Relaxed structures: NaGaCr2O8

In NaGaCr2O8, every Ga atom was replaced by Al, Fe or In. Each began in the structure of NaGaCr2O8, and the atoms and the lattice relaxed within its symmetry.

NaAlCr2O8 (C2/m), relaxed in PBEsol (VASP):
{"group": "C2/m", "cell": {"a": 8.474, "b": 5.378, "c": 6.825, "beta": 90.34}, "sites": [["Al", "2c", 0, 0, 0.5], ["Cr", "4i", 0.1413, 0.5, 0.2761], ["Na", "2a", 0, 0, 0], ["O", "4i", 0.2144, 0.5, 0.0608], ["O", "4i", 0.2179, 0, 0.559], ["O", "8j", 0.0313, 0.2431, 0.3031]]}

NaAlCr2O8 (C2/m), relaxed in r2SCAN (VASP):
{"group": "C2/m", "cell": {"a": 8.41, "b": 5.4, "c": 6.735, "beta": 90.7}, "sites": [["Al", "2c", 0, 0, 0.5], ["Cr", "4i", 0.1387, 0.5, 0.2741], ["Na", "2a", 0, 0, 0], ["O", "4i", 0.214, 0.5, 0.0559], ["O", "4i", 0.22, 0, 0.5549], ["O", "8j", 0.0276, 0.2424, 0.3003]]}

NaFeCr2O8 (C2/m), spin-polarized, relaxed in HSE06 (VASP):
{"group": "C2/m", "cell": {"a": 8.659, "b": 5.489, "c": 6.965, "beta": 90.37}, "sites": [["Cr", "4i", 0.1437, 0.5, 0.7263], ["Fe", "2c", 0, 0, 0.5], ["Na", "2a", 0, 0, 0], ["O", "4i", 0.2216, 0.5, 0.9317], ["O", "4i", 0.2242, 0, 0.4378], ["O", "8j", 0.0356, 0.2507, 0.7041]]}

NaFeCr2O8 (C2/m), spin-polarized, relaxed in PBEsol (VASP):
{"group": "C2/m", "cell": {"a": 8.547, "b": 5.493, "c": 6.867, "beta": 90.02}, "sites": [["Cr", "4i", 0.1405, 0.5, 0.7268], ["Fe", "2c", 0, 0, 0.5], ["Na", "2a", 0, 0, 0], ["O", "4i", 0.222, 0.5, 0.9366], ["O", "4i", 0.225, 0, 0.4446], ["O", "8j", 0.0303, 0.2483, 0.7046]]}

NaFeCr2O8 (C2/m), spin-polarized, relaxed in r2SCAN (VASP):
{"group": "C2/m", "cell": {"a": 8.506, "b": 5.524, "c": 6.789, "beta": 90.27}, "sites": [["Cr", "4i", 0.138, 0.5, 0.2707], ["Fe", "2c", 0, 0, 0.5], ["Na", "2a", 0, 0, 0], ["O", "4i", 0.222, 0.5, 0.0588], ["O", "4i", 0.2284, 0, 0.5517], ["O", "8j", 0.0268, 0.2482, 0.2911]]}

NaInCr2O8 (C2/m), relaxed in PBEsol (VASP):
{"group": "C2/m", "cell": {"a": 8.725, "b": 5.635, "c": 7.077, "beta": 90.42}, "sites": [["Cr", "4i", 0.1397, 0.5, 0.7323], ["In", "2c", 0, 0, 0.5], ["Na", "2a", 0, 0, 0], ["O", "4i", 0.2322, 0.5, 0.9277], ["O", "4i", 0.2424, 0, 0.4474], ["O", "8j", 0.0302, 0.2552, 0.7221]]}

NaInCr2O8 (C2/m), relaxed in r2SCAN (VASP):
{"group": "C2/m", "cell": {"a": 8.671, "b": 5.664, "c": 6.983, "beta": 90.19}, "sites": [["Cr", "4i", 0.1373, 0.5, 0.7357], ["In", "2c", 0, 0, 0.5], ["Na", "2a", 0, 0, 0], ["O", "4i", 0.2316, 0.5, 0.9341], ["O", "4i", 0.2443, 0, 0.449], ["O", "8j", 0.0269, 0.2551, 0.7255]]}

NaInCr2O8 (C2/m), held on the lattice of NaGaCr2O8, relaxed in HSE06 (VASP):
{"group": "C2/m", "cell": {"a": 8.576, "b": 5.447, "c": 6.953, "beta": 90.11}, "sites": [["Cr", "4i", 0.1382, 0.5, 0.7407], ["In", "2c", 0, 0, 0.5], ["Na", "2a", 0, 0, 0], ["O", "4i", 0.2292, 0.5, 0.9373], ["O", "4i", 0.2451, 0, 0.4425], ["O", "8j", 0.0258, 0.2534, 0.7296]]}

NaInCr2O8 (C2/m), held on the lattice of NaGaCr2O8, relaxed in PBEsol (VASP):
{"group": "C2/m", "cell": {"a": 8.49, "b": 5.458, "c": 6.89, "beta": 90.2}, "sites": [["Cr", "4i", 0.1346, 0.5, 0.2595], ["In", "2c", 0, 0, 0.5], ["Na", "2a", 0, 0, 0], ["O", "4i", 0.2291, 0.5, 0.0601], ["O", "4i", 0.2491, 0, 0.5499], ["O", "8j", 0.0197, 0.2524, 0.268]]}

NaInCr2O8 (C2/m), held on the lattice of NaGaCr2O8, relaxed in r2SCAN (VASP):
{"group": "C2/m", "cell": {"a": 8.442, "b": 5.485, "c": 6.802, "beta": 90.58}, "sites": [["Cr", "4i", 0.1324, 0.5, 0.2569], ["In", "2c", 0, 0, 0.5], ["Na", "2a", 0, 0, 0], ["O", "4i", 0.2287, 0.5, 0.0548], ["O", "4i", 0.2491, 0.5, 0.453], ["O", "8j", 0.0163, 0.2525, 0.2652]]}
